Relaxed structures from a DFT study of CH3C(CH2)NCCH adsorbed on Co/Si-terminated CoSi(100)

They can include metastable forms and reference structures, such as a clean host or a free molecule. Learned potentials proposed many of the starting structures, and made any amorphous part.

A slab (C5Co48H6NSi48), relaxed in rev-vdW-DF2 with the first 48 atoms held:
108
Lattice="12.4992 0 0 -3.1248 9.3744 0 0 0 25" pbc="T T F"
Co 0 2.219 6
Co 6.25 2.219 6
Co 3.125 5.344 6
Co 9.374 5.344 6
Co 0 8.469 6
Co 6.25 8.469 6
Si 0.983 0 6.055
Si 7.232 0 6.055
Si 4.107 3.125 6.055
Si 10.357 3.125 6.055
Si 0.983 6.25 6.055
Si 7.232 6.25 6.055
Si 4.687 0.58 6.874
Si 10.937 0.58 6.874
Co 2.468 1.562 6.929
Co 8.718 1.562 6.929
Si 1.562 3.704 6.874
Si 7.812 3.704 6.874
Co -0.657 4.687 6.929
Co 5.593 4.687 6.929
Si -1.562 6.829 6.874
Si 4.687 6.829 6.874
Co 2.468 7.812 6.929
Co 8.718 7.812 6.929
Co 4.687 2.468 8.21
Co 10.937 2.468 8.21
Co 1.562 5.593 8.21
Co 7.812 5.593 8.21
Co -1.562 8.718 8.21
Co 4.687 8.718 8.21
Si 0.58 1.562 8.264
Si 6.829 1.562 8.264
Si 3.704 4.687 8.264
Si 9.954 4.687 8.264
Si 0.58 7.812 8.264
Si 6.829 7.812 8.264
Co 5.344 0 9.139
Co 11.594 0 9.139
Si 3.125 0.983 9.084
Si 9.374 0.983 9.084
Co 2.219 3.125 9.139
Co 8.469 3.125 9.139
Si 0 4.107 9.084
Si 6.25 4.107 9.084
Co -0.906 6.25 9.139
Co 5.344 6.25 9.139
Si 3.125 7.232 9.084
Si 9.374 7.232 9.084
Co 0.005 2.218 10.43
Co 6.274 2.216 10.426
Co 9.386 5.338 10.425
Co 3.135 5.364 10.427
Co 0.009 8.47 10.407
Co 6.256 8.464 10.426
Si 0.976 0.001 10.47
Si 4.115 3.13 10.477
Si 10.357 3.127 10.508
Si 0.979 6.243 10.493
Si 7.238 6.247 10.494
Si 4.105 9.369 10.51
Si 4.72 0.595 11.299
Si 10.938 0.563 11.31
Co 2.487 1.538 11.28
Co 8.735 1.531 11.323
Si 1.564 3.676 11.296
Si 7.83 3.691 11.308
Co 5.619 4.658 11.3
Si -1.56 6.813 11.303
Si 4.714 6.815 11.299
Co 8.731 7.78 11.313
Co -0.641 4.661 11.374
Co 2.477 7.79 11.395
Co 4.745 2.512 12.59
Co 10.97 2.474 12.632
Co 1.624 5.542 12.612
Co 7.877 5.617 12.615
Co 4.705 8.701 12.632
Co -1.544 8.773 12.577
Si 0.556 7.921 12.679
Si 0.606 1.535 12.84
Si 3.757 4.665 12.83
Si 6.854 1.524 12.893
Si 10.001 4.698 12.854
Si 6.853 7.795 12.856
Si 3.218 0.979 13.429
Co 2.243 3.044 13.39
Co 8.469 3.074 13.411
Co 5.364 6.177 13.403
Co 8.456 9.309 13.419
Si 9.449 0.933 13.479
Si 0.075 3.919 13.548
Si 6.366 4.056 13.462
Co -0.823 6.313 13.456
Si 9.504 7.2 13.479
Co 2.175 9.322 13.514
Si 3.244 7.087 13.56
C 1.109 6.005 14.431
C 0.104 5.17 14.961
N 2.049 6.907 15.002
C 1.679 8.171 15.484
H -0.48 7.883 15.573
H 3.707 8.936 15.604
C 2.647 9.196 15.555
H -0.236 5.15 16.003
H 5.493 0.722 16.105
C 0.348 8.313 16.159
H 0.13 9.369 16.369
H 0.392 7.771 17.119

A slab (C5Co48H6NSi48), relaxed in rev-vdW-DF2 with the first 48 atoms held:
108
Lattice="12.4992 0 0 -3.1248 9.3744 0 0 0 25" pbc="T T F"
Co 0 2.219 6
Co 6.25 2.219 6
Co 3.125 5.344 6
Co 9.374 5.344 6
Co 0 8.469 6
Co 6.25 8.469 6
Si 0.983 0 6.055
Si 7.232 0 6.055
Si 4.107 3.125 6.055
Si 10.357 3.125 6.055
Si 0.983 6.25 6.055
Si 7.232 6.25 6.055
Si 4.687 0.58 6.874
Si 10.937 0.58 6.874
Co 2.468 1.562 6.929
Co 8.718 1.562 6.929
Si 1.562 3.704 6.874
Si 7.812 3.704 6.874
Co -0.657 4.687 6.929
Co 5.593 4.687 6.929
Si -1.562 6.829 6.874
Si 4.687 6.829 6.874
Co 2.468 7.812 6.929
Co 8.718 7.812 6.929
Co 4.687 2.468 8.21
Co 10.937 2.468 8.21
Co 1.562 5.593 8.21
Co 7.812 5.593 8.21
Co -1.562 8.718 8.21
Co 4.687 8.718 8.21
Si 0.58 1.562 8.264
Si 6.829 1.562 8.264
Si 3.704 4.687 8.264
Si 9.954 4.687 8.264
Si 0.58 7.812 8.264
Si 6.829 7.812 8.264
Co 5.344 0 9.139
Co 11.594 0 9.139
Si 3.125 0.983 9.084
Si 9.374 0.983 9.084
Co 2.219 3.125 9.139
Co 8.469 3.125 9.139
Si 0 4.107 9.084
Si 6.25 4.107 9.084
Co -0.906 6.25 9.139
Co 5.344 6.25 9.139
Si 3.125 7.232 9.084
Si 9.374 7.232 9.084
Co 0.008 2.208 10.422
Co 6.262 2.217 10.423
Co 3.135 5.336 10.422
Co 9.388 5.361 10.435
Co 0.022 8.473 10.424
Co 6.26 8.461 10.428
Si 0.993 0.002 10.482
Si 4.104 3.12 10.497
Si 10.356 3.131 10.488
Si 0.985 6.242 10.489
Si 7.236 6.253 10.501
Si 4.105 9.371 10.491
Si 4.705 0.565 11.299
Si 10.942 0.569 11.309
Co 2.495 1.538 11.35
Co 8.728 1.541 11.294
Si 1.568 3.687 11.311
Si 7.815 3.701 11.305
Co -0.646 4.664 11.309
Co 5.609 4.658 11.314
Si -1.538 6.827 11.295
Si 4.691 6.811 11.299
Co 2.489 7.774 11.31
Co 8.72 7.828 11.361
Co 4.718 2.474 12.608
Co 10.97 2.465 12.605
Co 1.596 5.599 12.603
Co 7.861 5.619 12.628
Co -1.511 8.745 12.592
Co 4.735 8.737 12.611
Si 0.571 1.527 12.723
Si 6.848 1.559 12.847
Si 3.713 4.647 12.841
Si 6.841 7.788 12.818
Si 9.996 4.661 12.868
Si 0.611 7.803 12.856
Si 9.428 0.954 13.426
Co 8.461 3.073 13.411
Co -0.911 6.212 13.408
Co 5.326 6.188 13.403
Co 2.239 9.311 13.387
Co 2.158 3.088 13.514
Si 0.061 4.08 13.482
Si 6.34 4.064 13.471
Si 3.219 7.175 13.464
Si 9.49 7.182 13.458
Si 3.25 0.899 13.562
Co 8.453 9.283 13.633
C 2.588 1.836 15.126
C 8.703 8.228 15.428
C 11.632 0.282 15.631
C 1.404 1.399 15.636
H 7.855 7.595 15.711
N 0.284 1.042 15.819
H 3.367 2.198 15.804
H 9.666 7.842 15.786
H 9.559 0.181 16.219
H 10.227 1.84 16.181
C 10.45 0.791 16.425
H 10.668 0.725 17.505

A slab (C5Co48H6NSi48), relaxed in rev-vdW-DF2 with the first 48 atoms held:
108
Lattice="12.4992 0 0 -3.1248 9.3744 0 0 0 25" pbc="T T F"
Co 0 2.219 6
Co 6.25 2.219 6
Co 3.125 5.344 6
Co 9.374 5.344 6
Co 0 8.469 6
Co 6.25 8.469 6
Si 0.983 0 6.055
Si 7.232 0 6.055
Si 4.107 3.125 6.055
Si 10.357 3.125 6.055
Si 0.983 6.25 6.055
Si 7.232 6.25 6.055
Si 4.687 0.58 6.874
Si 10.937 0.58 6.874
Co 2.468 1.562 6.929
Co 8.718 1.562 6.929
Si 1.562 3.704 6.874
Si 7.812 3.704 6.874
Co -0.657 4.687 6.929
Co 5.593 4.687 6.929
Si -1.562 6.829 6.874
Si 4.687 6.829 6.874
Co 2.468 7.812 6.929
Co 8.718 7.812 6.929
Co 4.687 2.468 8.21
Co 10.937 2.468 8.21
Co 1.562 5.593 8.21
Co 7.812 5.593 8.21
Co -1.562 8.718 8.21
Co 4.687 8.718 8.21
Si 0.58 1.562 8.264
Si 6.829 1.562 8.264
Si 3.704 4.687 8.264
Si 9.954 4.687 8.264
Si 0.58 7.812 8.264
Si 6.829 7.812 8.264
Co 5.344 0 9.139
Co 11.594 0 9.139
Si 3.125 0.983 9.084
Si 9.374 0.983 9.084
Co 2.219 3.125 9.139
Co 8.469 3.125 9.139
Si 0 4.107 9.084
Si 6.25 4.107 9.084
Co -0.906 6.25 9.139
Co 5.344 6.25 9.139
Si 3.125 7.232 9.084
Si 9.374 7.232 9.084
Co 0.021 2.228 10.427
Co 6.259 2.217 10.418
Co 3.139 5.34 10.43
Co 9.391 5.34 10.415
Co 0.012 8.461 10.428
Co 6.256 8.48 10.425
Si 7.229 0.004 10.501
Si 4.113 3.12 10.51
Si 10.361 3.126 10.476
Si 7.229 6.249 10.472
Si 0.985 6.254 10.494
Si -2.136 9.371 10.492
Si 4.69 0.566 11.309
Si 10.944 0.567 11.303
Co 2.496 1.528 11.316
Si 1.588 3.696 11.296
Si 7.804 3.682 11.325
Co -0.637 4.681 11.319
Co 5.604 4.659 11.331
Si -1.539 6.811 11.326
Si 4.688 6.826 11.299
Co 2.474 7.785 11.316
Co 8.725 7.797 11.276
Co 8.722 1.562 11.351
Co 4.766 2.496 12.642
Co 10.986 2.473 12.577
Co 1.598 5.612 12.619
Co 7.83 5.599 12.557
Co -1.529 8.705 12.613
Co 4.734 8.741 12.616
Si 9.968 4.647 12.737
Si 6.868 1.536 12.843
Si 6.863 7.801 12.848
Si 0.625 1.526 12.851
Si 3.731 4.681 12.871
Si 0.574 7.744 12.902
Co 2.225 3.064 13.395
Si 0.113 4.02 13.422
Co 5.329 6.231 13.398
Si 9.403 7.176 13.402
Co 2.197 9.316 13.409
Co 8.475 9.315 13.408
Si 3.225 0.931 13.47
Si 9.498 0.924 13.508
Co 8.566 3.039 13.528
Si 3.208 7.203 13.465
Si 6.282 4.133 13.611
Co -0.979 6.07 13.597
C 7.32 3.51 15.068
C 8.612 4.042 15.17
C -1.19 6.279 15.673
H 6.955 2.759 15.778
H 11.271 2.89 15.816
N 9.386 4.798 15.822
C 10.737 4.992 15.824
H -1.83 7.142 15.865
H -0.161 6.391 16.028
C -0.967 3.822 16.344
H 0.115 4 16.278
H 11.269 3.681 17.406

A slab (C5Co48H6NSi48), relaxed in rev-vdW-DF2 with the first 48 atoms held:
108
Lattice="12.4992 0 0 -3.1248 9.3744 0 0 0 25" pbc="T T F"
Co 0 2.219 6
Co 6.25 2.219 6
Co 3.125 5.344 6
Co 9.374 5.344 6
Co 0 8.469 6
Co 6.25 8.469 6
Si 0.983 0 6.055
Si 7.232 0 6.055
Si 4.107 3.125 6.055
Si 10.357 3.125 6.055
Si 0.983 6.25 6.055
Si 7.232 6.25 6.055
Si 4.687 0.58 6.874
Si 10.937 0.58 6.874
Co 2.468 1.562 6.929
Co 8.718 1.562 6.929
Si 1.562 3.704 6.874
Si 7.812 3.704 6.874
Co -0.657 4.687 6.929
Co 5.593 4.687 6.929
Si -1.562 6.829 6.874
Si 4.687 6.829 6.874
Co 2.468 7.812 6.929
Co 8.718 7.812 6.929
Co 4.687 2.468 8.21
Co 10.937 2.468 8.21
Co 1.562 5.593 8.21
Co 7.812 5.593 8.21
Co -1.562 8.718 8.21
Co 4.687 8.718 8.21
Si 0.58 1.562 8.264
Si 6.829 1.562 8.264
Si 3.704 4.687 8.264
Si 9.954 4.687 8.264
Si 0.58 7.812 8.264
Si 6.829 7.812 8.264
Co 5.344 0 9.139
Co 11.594 0 9.139
Si 3.125 0.983 9.084
Si 9.374 0.983 9.084
Co 2.219 3.125 9.139
Co 8.469 3.125 9.139
Si 0 4.107 9.084
Si 6.25 4.107 9.084
Co -0.906 6.25 9.139
Co 5.344 6.25 9.139
Si 3.125 7.232 9.084
Si 9.374 7.232 9.084
Co 0.009 2.217 10.428
Co 6.268 2.208 10.429
Co 9.383 5.34 10.423
Co 3.136 5.364 10.449
Co -0.002 8.447 10.415
Co 6.262 8.466 10.422
Si 0.971 0.002 10.47
Si 7.234 0.002 10.498
Si 4.114 3.138 10.483
Si 10.357 3.14 10.502
Si 0.991 6.239 10.516
Si 7.236 6.251 10.489
Si 4.709 0.596 11.283
Si 10.934 0.583 11.306
Co 2.484 1.539 11.269
Co 8.738 1.541 11.311
Si 1.57 3.699 11.28
Si 7.82 3.692 11.303
Co -0.631 4.702 11.342
Co 5.621 4.661 11.304
Si -1.59 6.816 11.316
Si 4.73 6.822 11.293
Co 8.726 7.794 11.311
Co 2.462 7.811 11.413
Co 4.725 2.474 12.593
Co 10.957 2.511 12.633
Co 7.857 5.612 12.601
Si 0.515 7.925 12.649
Co 4.717 8.729 12.614
Co -1.573 8.766 12.592
Co 1.701 5.564 12.715
Si 0.608 1.54 12.843
Si 6.864 7.818 12.847
Si 6.851 1.535 12.863
Si 3.82 4.641 12.884
Si 9.977 4.726 12.862
Si 3.163 0.976 13.418
Co 2.233 3.06 13.369
Co 8.446 3.079 13.409
Si 0.058 3.95 13.405
Co 5.396 6.197 13.412
Co 8.443 9.345 13.417
Si 9.446 0.956 13.481
Si 6.349 4.059 13.484
Co -0.951 6.336 13.514
Si 3.352 7.123 13.527
Si 9.414 7.221 13.5
Co 2.206 9.32 13.596
C 0.918 6.697 14.19
C 0.67 5.353 14.572
N 1.985 7.514 14.774
H 1.063 5.028 15.545
C 1.758 8.695 15.491
C 5.985 0.21 15.557
H 3.883 9.205 15.579
H -0.383 8.426 15.735
H 5.824 1.16 16.072
C 0.485 8.841 16.267
H 3.426 0.525 16.497
H 0.591 8.299 17.223

A slab (C5Co48H6NSi48), relaxed in rev-vdW-DF2 with the first 48 atoms held:
108
Lattice="12.4992 0 0 -3.1248 9.3744 0 0 0 25" pbc="T T F"
Co 0 2.219 6
Co 6.25 2.219 6
Co 3.125 5.344 6
Co 9.374 5.344 6
Co 0 8.469 6
Co 6.25 8.469 6
Si 0.983 0 6.055
Si 7.232 0 6.055
Si 4.107 3.125 6.055
Si 10.357 3.125 6.055
Si 0.983 6.25 6.055
Si 7.232 6.25 6.055
Si 4.687 0.58 6.874
Si 10.937 0.58 6.874
Co 2.468 1.562 6.929
Co 8.718 1.562 6.929
Si 1.562 3.704 6.874
Si 7.812 3.704 6.874
Co -0.657 4.687 6.929
Co 5.593 4.687 6.929
Si -1.562 6.829 6.874
Si 4.687 6.829 6.874
Co 2.468 7.812 6.929
Co 8.718 7.812 6.929
Co 4.687 2.468 8.21
Co 10.937 2.468 8.21
Co 1.562 5.593 8.21
Co 7.812 5.593 8.21
Co -1.562 8.718 8.21
Co 4.687 8.718 8.21
Si 0.58 1.562 8.264
Si 6.829 1.562 8.264
Si 3.704 4.687 8.264
Si 9.954 4.687 8.264
Si 0.58 7.812 8.264
Si 6.829 7.812 8.264
Co 5.344 0 9.139
Co 11.594 0 9.139
Si 3.125 0.983 9.084
Si 9.374 0.983 9.084
Co 2.219 3.125 9.139
Co 8.469 3.125 9.139
Si 0 4.107 9.084
Si 6.25 4.107 9.084
Co -0.906 6.25 9.139
Co 5.344 6.25 9.139
Si 3.125 7.232 9.084
Si 9.374 7.232 9.084
Co 0.018 2.22 10.42
Co 6.263 2.217 10.424
Co 3.135 5.341 10.429
Co 9.387 5.337 10.421
Co 0.014 8.464 10.424
Co 6.262 8.479 10.431
Si 7.231 0.006 10.501
Si 4.109 3.121 10.496
Si 10.363 3.127 10.478
Si 0.981 6.252 10.489
Si 7.236 6.251 10.491
Si -2.135 9.371 10.483
Si 4.692 0.569 11.305
Si 10.956 0.573 11.283
Co 2.493 1.54 11.309
Co 8.711 1.577 11.346
Si 1.57 3.695 11.305
Si 7.826 3.695 11.325
Co -0.638 4.67 11.315
Co 5.611 4.668 11.296
Si -1.555 6.801 11.335
Si 4.69 6.822 11.306
Co 2.479 7.783 11.315
Co 8.73 7.782 11.308
Co 4.752 2.495 12.626
Co 10.98 2.478 12.583
Co 1.593 5.618 12.61
Co 7.873 5.609 12.617
Co -1.531 8.721 12.58
Co 4.727 8.732 12.617
Si 9.963 4.611 12.759
Si 3.726 4.684 12.837
Si 0.623 1.545 12.858
Si 6.864 1.537 12.868
Si 0.583 7.773 12.854
Si 6.864 7.787 12.859
Si 9.49 0.888 13.427
Co 2.22 3.075 13.402
Si 6.331 4.088 13.422
Co 5.336 6.197 13.418
Co 2.199 9.322 13.403
Co 8.47 9.34 13.377
Si 3.211 0.937 13.471
Si 0.102 4.048 13.478
Co -0.933 6.126 13.511
Si 3.211 7.193 13.477
Si 9.421 7.242 13.541
Co 8.512 2.961 13.668
C -2.063 6.703 15.121
C 7.771 2.695 15.593
C 9.074 3.248 15.678
C 9.882 5.588 15.667
H -1.618 7.484 15.743
H 7.642 1.641 15.846
H 11.197 2.788 15.808
N 9.163 4.639 15.816
H 6.918 3.328 15.851
H 10.116 1.418 16.164
C 10.245 2.502 16.278
H 10.303 2.737 17.355
